Relaxed structures: Ibam SiSe2(010) on I-42d CuInSe2(110)

4 cells of SiSe2(010) on 3 of CuInSe2(110), with [100] along [001]; the film is strained by +4.9% and −3.4% in the plane and +0.8% along its normal. The learned potential PET-MAD placed the film on the substrate, for up to three pairs of terminations. DFT then relaxed up to 6 Å on each side of the interface, with the rest of the substrate held and the rest of the film rigid, and the same atoms of each slab alone.

The interface (33 Cu, 33 In, 130 Se and 32 Si atoms), relaxed in r2SCAN+rVV10:
228
Lattice="-9.4933 6.689 0 -2.323 -13.3781 0 0 0 53.76" pbc="T T F"
Se -9.264 -5.762 6.513
Se -2.161 -5.762 6.513
Se -4.551 0.927 6.513
Se -4.711 -9.3 6.679
Se -7.101 -2.611 6.679
Se -9.491 4.078 6.679
In -11.335 -6.863 7.384
In -4.231 -6.863 7.384
Cu -9.149 -3.615 7.401
Cu -2.046 -3.615 7.401
In -6.622 -0.174 7.384
Cu -4.436 3.074 7.401
Cu -8.508 -6.563 8.621
Cu -1.404 -6.563 8.621
Cu -3.794 0.126 8.621
Se -8.233 -9.035 8.725
Se -10.623 -2.346 8.725
Se -3.52 -2.346 8.725
In -3.51 -10.113 8.826
In -5.9 -3.424 8.826
In -8.29 3.265 8.826
Se -6.084 -6 8.957
Se -8.474 0.689 8.957
Se -1.371 0.689 8.957
Se -9.532 -5.927 10.725
Se -2.429 -5.927 10.725
Se -4.819 0.762 10.725
In -7.067 -10.001 10.848
Cu -4.722 -6.695 10.832
In -9.457 -3.312 10.848
In -2.354 -3.312 10.848
Cu -7.112 -0.006 10.832
Cu -0.009 -0.006 10.832
Se -4.625 -9.105 10.983
Se -7.015 -2.416 10.983
Se -9.405 4.273 10.983
Se -3.438 -12.441 12.773
Se -5.829 -5.752 12.773
Se -8.219 0.937 12.773
Cu -3.518 -10.033 12.897
In -8.265 -6.689 12.897
In -1.162 -6.689 12.897
Cu -5.908 -3.344 12.897
In -3.552 0 12.897
Cu -8.298 3.345 12.897
Se -10.718 -2.609 13.02
Se -3.614 -2.609 13.02
Se -6.004 4.08 13.02
Se -4.776 -9.298 14.819
Se -7.166 -2.609 14.819
Se -9.556 4.08 14.819
In -4.713 -6.689 14.943
Cu -9.46 -3.344 14.943
Cu -2.357 -3.344 14.943
In -7.103 0 14.943
In 0 0 14.943
Cu -4.747 3.345 14.943
Se -9.38 -5.752 15.066
Se -2.277 -5.752 15.066
Se -4.667 0.937 15.066
Se -8.185 -9.096 16.865
Se -10.575 -2.407 16.865
Se -3.472 -2.407 16.865
In -3.518 -10.033 16.988
Cu -8.265 -6.689 16.988
Cu -1.162 -6.689 16.988
In -5.908 -3.344 16.988
Cu -3.552 0 16.988
In -8.298 3.345 16.988
Se -5.971 -5.954 17.112
Se -8.361 0.735 17.112
Se -1.258 0.735 17.112
Se -9.523 -5.954 18.91
Se -2.419 -5.954 18.91
Se -4.809 0.735 18.91
Cu -4.713 -6.689 19.034
In -9.46 -3.344 19.034
In -2.357 -3.344 19.034
Cu -7.103 0 19.034
Cu 0 0 19.034
In -4.747 3.345 19.034
Se -4.634 -9.096 19.157
Se -7.024 -2.407 19.157
Se -9.414 4.282 19.157
Se -3.438 -12.441 20.956
Se -5.829 -5.752 20.956
Se -8.219 0.937 20.956
Cu -3.518 -10.033 21.079
In -8.265 -6.689 21.079
In -1.162 -6.689 21.079
Cu -5.908 -3.344 21.079
In -3.552 0 21.079
Cu -8.298 3.345 21.079
Se -10.718 -2.609 21.203
Se -3.614 -2.609 21.203
Se -6.004 4.08 21.203
Se -4.772 -9.286 22.975
Se -7.165 -2.624 23.002
Se -9.567 4.076 22.973
Cu -7.052 -10.038 23.105
In -4.732 -6.674 23.136
In -7.13 -0.023 23.122
In -0.006 -0.01 23.108
Se -9.403 -5.737 23.242
Cu -9.477 -3.307 23.167
Cu -2.378 -3.346 23.152
Se -4.694 0.936 23.238
Se -2.288 -5.757 23.267
Se -8.125 -9.05 25.017
Se -10.625 -2.316 25.047
Se -3.492 -2.309 25.026
In -3.517 -10.055 25.127
In -8.199 3.349 25.073
Se -6.093 -5.926 25.242
In -5.893 -3.318 25.194
Cu -8.461 -6.651 25.265
Cu -3.658 0.12 25.25
Se -1.286 0.722 25.261
Se -8.437 0.757 25.254
Cu -1.337 -6.56 25.366
Cu -11.415 -6.9 26.597
Cu -4.45 -6.869 26.603
Cu -6.726 -0.114 26.605
In -2.062 -3.615 26.73
In -9.267 -3.675 26.77
In -4.58 3.131 26.972
Se -9.293 4.21 27.25
Se -4.585 -9.138 27.303
Se -7.096 -2.364 27.291
Se -4.649 0.635 27.324
Se -9.386 -6.113 27.375
Se -2.455 -6 27.388
Se -8.494 -8.862 29.61
Se -4.053 -11.963 29.785
Se -9.83 -3.856 30.007
Se -4.94 -7.3 30.061
Se -1.706 -2.534 30.066
Se -5.445 -3.419 30.194
Se -10.156 -0.013 30.247
Se -6.322 0.665 30.226
Si -2.248 -11.316 31.075
Si -6.856 -8.05 31.072
Si -1.661 -0.473 31.116
Si -6.295 2.757 31.148
Si -5.302 -5.412 31.319
Si -3.553 -2.912 31.381
Si -10.076 -2.008 31.366
Si -8.25 0.428 31.437
Se -11.519 -6.624 32.217
Se -7.289 -6.121 32.268
Se -6.784 -9.952 32.378
Se -2.509 -9.438 32.403
Se -8.241 2.547 32.372
Se -3.504 -0.871 32.457
Se -3.456 -4.869 32.598
Se -8.216 -1.542 32.646
Se -4.388 -11.402 34.977
Se -9.134 -8.057 34.977
Se -4.67 -7.469 34.976
Se -9.416 -4.125 34.976
Se -5.599 -3.04 34.977
Se -1.135 -2.453 34.976
Se -10.346 0.304 34.977
Se -5.881 0.892 34.976
Si -4.53 -9.434 36.17
Si -2.761 -6.925 36.153
Si -9.277 -6.09 36.17
Si -0.995 -4.418 36.17
Si -7.507 -3.58 36.153
Si -5.742 -1.073 36.17
Si -3.972 1.436 36.153
Si -8.719 4.781 36.153
Se -6.437 -9.978 37.348
Se -2.622 -8.893 37.345
Se -11.184 -6.633 37.348
Se -7.369 -5.548 37.345
Se -2.902 -4.961 37.348
Se -7.649 -1.616 37.348
Se -3.834 -0.531 37.345
Se -8.58 2.813 37.345
Se -4.064 -11.65 39.836
Se -8.81 -8.305 39.836
Se -4.994 -7.221 39.837
Se -9.74 -3.876 39.837
Se -5.276 -3.289 39.836
Se -1.459 -2.204 39.837
Se -10.022 0.056 39.836
Se -6.205 1.14 39.837
Si -2.155 -11.106 41.012
Si -6.901 -7.761 41.012
Si -5.136 -5.254 41.03
Si -3.366 -2.744 41.012
Si -9.882 -1.909 41.03
Si -1.601 -0.237 41.03
Si -8.113 0.6 41.012
Si -6.348 3.108 41.03
Se -6.763 -9.729 42.205
Se -2.296 -9.142 42.207
Se -11.509 -6.384 42.205
Se -7.043 -5.797 42.207
Se -3.228 -4.712 42.205
Se -7.974 -1.367 42.205
Se -3.508 -0.78 42.207
Se -8.255 2.564 42.207
Se -4.126 -10.997 44.812
Se -8.872 -7.653 44.812
Se -4.363 -7.077 44.807
Se -9.11 -3.732 44.807
Se -5.338 -2.636 44.812
Se -0.828 -2.06 44.807
Se -10.084 0.708 44.812
Se -5.575 1.285 44.807
Si -4.25 -9.035 46.014
Si -2.479 -6.529 46.014
Si -8.997 -5.691 46.014
Si -0.716 -4.019 46.014
Si -7.226 -3.185 46.014
Si -5.462 -0.674 46.014
Si -3.691 1.832 46.014
Si -8.437 5.177 46.014
Se -6.121 -9.596 47.229
Se -2.381 -8.478 47.233
Se -10.867 -6.251 47.229
Se -7.128 -5.133 47.233
Se -2.586 -4.579 47.229
Se -7.332 -1.234 47.229
Se -3.593 -0.117 47.233
Se -8.339 3.228 47.233

The strained slab of Ibam SiSe2(010) alone (64 Se and 32 Si atoms), relaxed in r2SCAN+rVV10:
96
Lattice="-9.4933 6.689 0 -2.323 -13.3781 0 0 0 30.72" pbc="T T F"
Se -4.23 -11.959 6.72
Se -8.978 -8.614 6.719
Se -5.237 -7.494 6.719
Se -9.983 -4.152 6.719
Se -5.444 -3.598 6.719
Se -1.701 -2.479 6.718
Se -10.189 -0.253 6.719
Se -6.449 0.865 6.719
Si -2.359 -11.403 7.938
Si -7.107 -8.058 7.936
Si -5.344 -5.546 7.935
Si -3.572 -3.042 7.936
Si -10.089 -2.202 7.935
Si -1.808 -0.531 7.936
Si -8.318 0.303 7.937
Si -6.556 2.815 7.934
Se -6.991 -10.02 9.14
Se -2.479 -9.443 9.141
Se -11.737 -6.675 9.141
Se -7.229 -6.098 9.139
Se -3.456 -5.003 9.14
Se -8.201 -1.659 9.14
Se -3.693 -1.082 9.141
Se -8.439 2.264 9.14
Se -4.314 -11.299 11.746
Se -9.06 -7.955 11.746
Se -4.596 -7.367 11.745
Se -9.342 -4.022 11.745
Se -5.526 -2.938 11.746
Se -1.061 -2.35 11.745
Se -10.272 0.407 11.746
Se -5.808 0.994 11.745
Si -4.456 -9.332 12.939
Si -2.687 -6.823 12.922
Si -9.203 -5.987 12.939
Si -0.921 -4.315 12.939
Si -7.433 -3.478 12.922
Si -5.668 -0.971 12.939
Si -3.898 1.539 12.922
Si -8.645 4.883 12.922
Se -6.363 -9.875 14.117
Se -2.548 -8.79 14.114
Se -11.11 -6.531 14.117
Se -7.295 -5.446 14.114
Se -2.829 -4.858 14.117
Se -7.575 -1.514 14.117
Se -3.76 -0.429 14.114
Se -8.507 2.916 14.114
Se -3.99 -11.548 16.605
Se -8.736 -8.203 16.605
Se -4.92 -7.118 16.606
Se -9.666 -3.774 16.606
Se -5.202 -3.186 16.605
Se -1.385 -2.102 16.606
Se -9.948 0.158 16.605
Se -6.131 1.243 16.606
Si -2.081 -11.003 17.781
Si -6.827 -7.659 17.781
Si -5.062 -5.151 17.799
Si -3.293 -2.642 17.781
Si -9.809 -1.807 17.799
Si -1.527 -0.135 17.799
Si -8.039 0.703 17.781
Si -6.274 3.21 17.799
Se -6.689 -9.626 18.973
Se -2.223 -9.039 18.976
Se -11.435 -6.282 18.973
Se -6.969 -5.695 18.976
Se -3.154 -4.609 18.973
Se -7.901 -1.265 18.973
Se -3.434 -0.678 18.976
Se -8.181 2.667 18.976
Se -4.052 -10.895 21.581
Se -8.799 -7.551 21.581
Se -4.289 -6.974 21.576
Se -9.036 -3.63 21.576
Se -5.264 -2.534 21.581
Se -0.754 -1.957 21.576
Se -10.01 0.811 21.581
Se -5.501 1.387 21.576
Si -4.176 -8.933 22.783
Si -2.405 -6.427 22.782
Si -8.923 -5.588 22.783
Si -7.152 -3.082 22.782
Si -5.388 -0.572 22.783
Si -3.617 1.934 22.782
Si -10.135 2.773 22.783
Si -8.364 5.279 22.782
Se -6.047 -9.493 23.998
Se -2.307 -8.376 24.002
Se -10.793 -6.149 23.998
Se -7.054 -5.031 24.002
Se -2.512 -4.476 23.998
Se -7.258 -1.132 23.998
Se -3.519 -0.014 24.002
Se -8.265 3.33 24.002
